Relaxed structures: P63/mmc Li3As(0001) on F-43m AlSb(111)A

4 cells of Li3As(0001) on 4 of AlSb(111)A, with [2-1-10] along [10-1]; the film is strained by +0.3% and +0.3% in the plane and +0.2% along its normal. The learned potential PET-MAD placed the film on the substrate, for up to three pairs of terminations. DFT then relaxed up to 6 Å on each side of the interface, with the rest of the substrate held and the rest of the film rigid, and the same atoms of each slab alone.

The interface (28 Al, 24 As, 72 Li and 28 Sb atoms), relaxed in r2SCAN+rVV10:
152
Lattice="8.7189 0 0 -4.3594 7.5508 0 0 0 60.48" pbc="T T F"
Al 0.002 5.039 7.176
Sb 4.36 2.517 7.911
Sb 0.002 2.628 8.286
Sb -2.088 6.24 8.289
Sb 2.092 6.245 8.285
Al 0.003 0.008 8.844
Al 4.361 0.185 9.167
Al 2.34 3.688 9.162
Al 6.38 3.685 9.162
Sb 0.001 0 11.618
Sb 4.36 0.008 11.815
Sb 2.188 3.77 11.812
Sb 6.532 3.77 11.811
Al 2.18 1.258 12.638
Al 6.539 1.258 12.638
Al 0 5.034 12.638
Al 4.359 5.034 12.638
Sb 2.18 1.258 15.308
Sb 6.539 1.258 15.308
Sb 0 5.034 15.308
Sb 4.359 5.034 15.308
Al 0 2.517 16.198
Al 4.359 2.517 16.198
Al -2.18 6.292 16.198
Al 2.18 6.292 16.198
Sb 0 2.517 18.867
Sb 4.359 2.517 18.867
Sb -2.18 6.292 18.867
Sb 2.18 6.292 18.867
Al 0 0 19.757
Al 4.359 0 19.757
Al -2.18 3.775 19.757
Al 2.18 3.775 19.757
Sb 0 0 22.427
Sb 4.359 0 22.427
Sb -2.18 3.775 22.427
Sb 2.18 3.775 22.427
Al 2.18 1.258 23.317
Al 6.539 1.258 23.317
Al 0 5.034 23.317
Al 4.359 5.034 23.317
Sb 2.163 1.246 25.986
Sb 6.555 1.244 25.988
Sb -0.005 5.031 25.97
Sb 4.357 5.047 25.986
Al 4.359 2.512 26.786
Al -0.001 2.532 26.883
Al -2.169 6.28 26.887
Al 2.161 6.276 26.882
Sb 0.004 2.468 29.529
Sb 4.364 2.505 29.464
Sb -2.236 6.314 29.532
Sb 2.213 6.297 29.528
Al -2.16 3.782 30.409
Al 2.164 3.774 30.411
Al -0.006 7.517 30.407
Li 7.25 0.835 31.119
Li 1.489 0.851 31.153
Li 4.355 5.825 31.152
Li -0.003 5.03 31.486
Li 4.358 2.509 32.412
Li -0.007 2.49 32.768
Li -2.203 6.296 32.789
Li 2.193 6.299 32.784
As -2.169 3.785 32.888
As 2.152 3.783 32.889
As -0.011 7.523 32.887
As 4.352 7.547 33.048
Li 2.163 1.251 34.008
Li 6.54 1.252 34
Li 4.352 5.038 34.008
Li -0.009 5.026 34.099
Li 4.353 0.021 35.451
Li 2.195 3.758 35.453
Li 6.51 3.757 35.453
Li 4.351 7.546 35.495
As 2.172 1.254 36.698
As 6.532 1.254 36.698
Li -0.007 2.512 36.698
Li 4.352 2.512 36.698
As -0.007 5.029 36.698
As 4.352 5.029 36.698
Li -2.187 6.288 36.698
Li 2.172 6.288 36.698
Li 2.172 3.771 37.984
Li 6.532 3.771 37.984
Li -0.007 7.546 37.984
Li 4.352 7.546 37.984
Li 2.172 1.254 39.291
Li 6.532 1.254 39.291
Li -0.007 5.029 39.291
Li 4.352 5.029 39.291
Li -0.007 2.512 40.578
Li 4.352 2.512 40.578
As 2.172 3.771 40.578
As 6.532 3.771 40.578
Li -2.187 6.288 40.578
Li 2.172 6.288 40.578
As -0.007 7.546 40.578
As 4.352 7.546 40.578
Li 2.172 1.254 41.864
Li 6.532 1.254 41.864
Li -0.007 5.029 41.864
Li 4.352 5.029 41.864
Li 2.172 3.771 43.172
Li 6.532 3.771 43.172
Li -0.007 7.546 43.172
Li 4.352 7.546 43.172
As 2.172 1.254 44.458
As 6.532 1.254 44.458
Li -0.007 2.512 44.458
Li 4.352 2.512 44.458
As -0.007 5.029 44.458
As 4.352 5.029 44.458
Li -2.187 6.288 44.458
Li 2.172 6.288 44.458
Li 2.172 3.771 45.745
Li 6.532 3.771 45.745
Li -0.007 7.546 45.745
Li 4.352 7.546 45.745
Li 2.172 1.254 47.052
Li 6.532 1.254 47.052
Li -0.007 5.029 47.052
Li 4.352 5.029 47.052
Li -0.007 2.512 48.338
Li 4.352 2.512 48.338
As 2.172 3.771 48.338
As 6.532 3.771 48.338
Li -2.187 6.288 48.338
Li 2.172 6.288 48.338
As -0.007 7.546 48.338
As 4.352 7.546 48.338
Li 2.168 1.254 49.618
Li 6.528 1.254 49.618
Li -0.012 5.029 49.618
Li 4.348 5.029 49.618
Li 2.169 3.768 50.877
Li 6.528 3.768 50.877
Li -0.011 7.544 50.877
Li 4.348 7.544 50.877
Li -0.008 2.511 52.108
Li 4.351 2.511 52.108
Li -2.188 6.287 52.108
Li 2.171 6.287 52.108
As 2.173 1.254 52.225
As 6.532 1.254 52.225
As -0.007 5.029 52.225
As 4.352 5.029 52.225
Li 2.174 3.771 53.369
Li 6.533 3.771 53.369
Li -0.006 7.546 53.369
Li 4.353 7.546 53.369

The strained slab of P63/mmc Li3As(0001) alone (24 As and 72 Li atoms), relaxed in r2SCAN+rVV10:
96
Lattice="8.7189 0 0 -4.3594 7.5508 0 0 0 35.84" pbc="T T F"
Li 2.175 1.246 7.069
Li 6.534 1.246 7.069
Li -0.005 5.021 7.069
Li 4.355 5.021 7.069
As 2.178 3.761 8.212
As 6.537 3.761 8.212
As -0.002 7.536 8.212
As 4.357 7.536 8.212
Li -0.002 2.505 8.33
Li 4.357 2.505 8.33
Li -2.182 6.281 8.33
Li 2.178 6.281 8.33
Li 2.179 1.249 9.56
Li 6.538 1.249 9.56
Li -0.001 5.024 9.56
Li 4.358 5.024 9.56
Li 2.177 3.767 10.82
Li 6.537 3.767 10.82
Li -0.002 7.542 10.82
Li 4.357 7.542 10.82
As 2.176 1.252 12.1
As 6.536 1.252 12.1
Li -0.004 2.51 12.1
Li 4.356 2.51 12.1
As -0.004 5.027 12.1
As 4.356 5.027 12.1
Li -2.183 6.286 12.1
Li 2.176 6.286 12.1
Li 2.176 3.769 13.386
Li 6.536 3.769 13.386
Li -0.004 7.544 13.386
Li 4.356 7.544 13.386
Li 2.176 1.252 14.693
Li 6.536 1.252 14.693
Li -0.004 5.027 14.693
Li 4.356 5.027 14.693
Li -0.004 2.51 15.98
Li 4.356 2.51 15.98
As 2.176 3.769 15.98
As 6.536 3.769 15.98
Li -2.183 6.286 15.98
Li 2.176 6.286 15.98
As -0.004 7.544 15.98
As 4.356 7.544 15.98
Li 2.176 1.252 17.266
Li 6.536 1.252 17.266
Li -0.004 5.027 17.266
Li 4.356 5.027 17.266
Li 2.176 3.769 18.573
Li 6.536 3.769 18.573
Li -0.004 7.544 18.573
Li 4.356 7.544 18.573
As 2.176 1.252 19.86
As 6.536 1.252 19.86
Li -0.004 2.51 19.86
Li 4.356 2.51 19.86
As -0.004 5.027 19.86
As 4.356 5.027 19.86
Li -2.183 6.286 19.86
Li 2.176 6.286 19.86
Li 2.176 3.769 21.146
Li 6.536 3.769 21.146
Li -0.004 7.544 21.146
Li 4.356 7.544 21.146
Li 2.176 1.252 22.454
Li 6.536 1.252 22.454
Li -0.004 5.027 22.454
Li 4.356 5.027 22.454
Li -0.004 2.51 23.74
Li 4.356 2.51 23.74
As 2.176 3.769 23.74
As 6.536 3.769 23.74
Li -2.183 6.286 23.74
Li 2.176 6.286 23.74
As -0.004 7.544 23.74
As 4.356 7.544 23.74
Li 2.172 1.252 25.02
Li 6.532 1.252 25.02
Li -0.008 5.027 25.02
Li 4.352 5.027 25.02
Li 2.173 3.767 26.279
Li 6.532 3.767 26.279
Li -0.007 7.542 26.279
Li 4.352 7.542 26.279
Li -0.004 2.509 27.51
Li 4.355 2.509 27.51
Li -2.184 6.285 27.51
Li 2.175 6.285 27.51
As 2.176 1.252 27.627
As 6.536 1.252 27.627
As -0.003 5.027 27.627
As 4.356 5.027 27.627
Li 2.178 3.769 28.771
Li 6.537 3.769 28.771
Li -0.002 7.544 28.771
Li 4.357 7.544 28.771

The interface (28 Al, 24 As, 72 Li and 28 Sb atoms), relaxed in r2SCAN+rVV10:
152
Lattice="8.7189 0 0 -4.3594 7.5508 0 0 0 60.48" pbc="T T F"
Sb 4.359 2.458 7.024
Sb -2.126 6.327 7.029
Sb 2.126 6.329 7.032
Al 4.357 0.007 8.192
Al 2.756 4.11 8.263
Al 5.966 4.109 8.265
Al 4.362 6.901 8.265
Sb 0.003 0.021 10.854
Sb 4.361 0.006 10.872
Sb -2.167 3.775 10.855
Sb 2.175 3.778 10.855
Al 2.193 1.262 11.742
Al 6.529 1.259 11.741
Al 0.002 5.053 11.741
Al 4.364 5.043 11.752
Sb 2.18 1.258 14.421
Sb 6.539 1.258 14.421
Sb 0 5.034 14.421
Sb 4.359 5.034 14.421
Al 0 2.517 15.31
Al 4.359 2.517 15.31
Al -2.18 6.292 15.31
Al 2.18 6.292 15.31
Sb 0 2.517 17.98
Sb 4.359 2.517 17.98
Sb -2.18 6.292 17.98
Sb 2.18 6.292 17.98
Al 0 0 18.87
Al 4.359 0 18.87
Al -2.18 3.775 18.87
Al 2.18 3.775 18.87
Sb 0 0 21.539
Sb 4.359 0 21.539
Sb -2.18 3.775 21.539
Sb 2.18 3.775 21.539
Al 2.18 1.258 22.429
Al 6.539 1.258 22.429
Al 0 5.034 22.429
Al 4.359 5.034 22.429
Sb 2.18 1.258 25.099
Sb 6.539 1.258 25.099
Sb 0 5.034 25.099
Sb 4.359 5.034 25.099
Al -0.025 2.507 25.946
Al 4.383 2.5 25.951
Al -2.186 6.296 25.997
Al 2.175 6.321 25.958
Sb 4.548 2.408 28.621
Sb -0.039 2.451 28.62
Sb 2.208 6.481 28.631
Sb -2.18 6.277 28.743
Al 2.327 3.849 28.761
Al -2.173 3.77 29.8
Al -0.044 7.515 29.841
Al 4.363 7.531 29.823
Sb 1.524 3.412 31.197
Li -0.665 2.095 31.398
Li 4.205 2.438 31.438
Li 2.049 6.205 31.428
Li -2.296 6.191 31.514
As -0.145 7.453 32.434
As 6.36 3.67 32.453
As 4.221 7.402 32.505
Li 2.018 1.26 32.636
Li -0.075 4.88 32.677
Li 4.219 4.926 32.687
Li 6.352 1.135 32.965
As 2.281 3.792 33.634
Li -2.294 6.241 34.134
Li 0.075 2.519 34.236
Li 4.26 2.466 34.28
Li 2.153 6.182 34.279
Li 6.474 3.644 35.557
Li -0.024 7.501 35.587
Li 4.232 7.525 35.565
Li 2.066 3.696 35.9
Li 2.108 1.194 36.858
Li 6.467 1.194 36.858
As -0.072 2.452 36.858
As 4.288 2.452 36.858
Li -0.072 4.969 36.858
Li 4.288 4.969 36.858
As -2.252 6.227 36.858
As 2.108 6.227 36.858
Li 2.108 3.71 38.144
Li 6.467 3.71 38.144
Li -0.072 7.486 38.144
Li 4.288 7.486 38.144
Li -0.072 2.452 39.452
Li 4.288 2.452 39.452
Li -2.252 6.227 39.452
Li 2.108 6.227 39.452
Li 2.108 1.194 40.738
Li 6.467 1.194 40.738
As 2.108 3.71 40.738
As 6.467 3.71 40.738
Li -0.072 4.969 40.738
Li 4.288 4.969 40.738
As -0.072 7.486 40.738
As 4.288 7.486 40.738
Li -0.072 2.452 42.025
Li 4.288 2.452 42.025
Li -2.252 6.227 42.025
Li 2.108 6.227 42.025
Li 2.108 3.71 43.332
Li 6.467 3.71 43.332
Li -0.072 7.486 43.332
Li 4.288 7.486 43.332
Li 2.108 1.194 44.618
Li 6.467 1.194 44.618
As -0.072 2.452 44.618
As 4.288 2.452 44.618
Li -0.072 4.969 44.618
Li 4.288 4.969 44.618
As -2.252 6.227 44.618
As 2.108 6.227 44.618
Li 2.108 3.71 45.905
Li 6.467 3.71 45.905
Li -0.072 7.486 45.905
Li 4.288 7.486 45.905
Li -0.072 2.452 47.212
Li 4.288 2.452 47.212
Li -2.252 6.227 47.212
Li 2.108 6.227 47.212
Li 2.108 1.194 48.499
Li 6.467 1.194 48.499
As 2.108 3.71 48.499
As 6.467 3.71 48.499
Li -0.072 4.969 48.499
Li 4.288 4.969 48.499
As -0.072 7.486 48.499
As 4.288 7.486 48.499
Li -0.074 2.448 49.779
Li 4.285 2.448 49.779
Li -2.254 6.224 49.779
Li 2.106 6.224 49.779
Li 2.108 3.706 51.037
Li 6.467 3.706 51.037
Li -0.072 7.481 51.037
Li 4.288 7.481 51.037
Li 2.108 1.192 52.268
Li 6.468 1.192 52.268
Li -0.071 4.968 52.268
Li 4.288 4.968 52.268
As -0.072 2.452 52.385
As 4.288 2.452 52.385
As -2.251 6.227 52.385
As 2.108 6.227 52.385
Li 2.108 3.712 53.529
Li 6.468 3.712 53.529
Li -0.071 7.487 53.529
Li 4.288 7.487 53.529
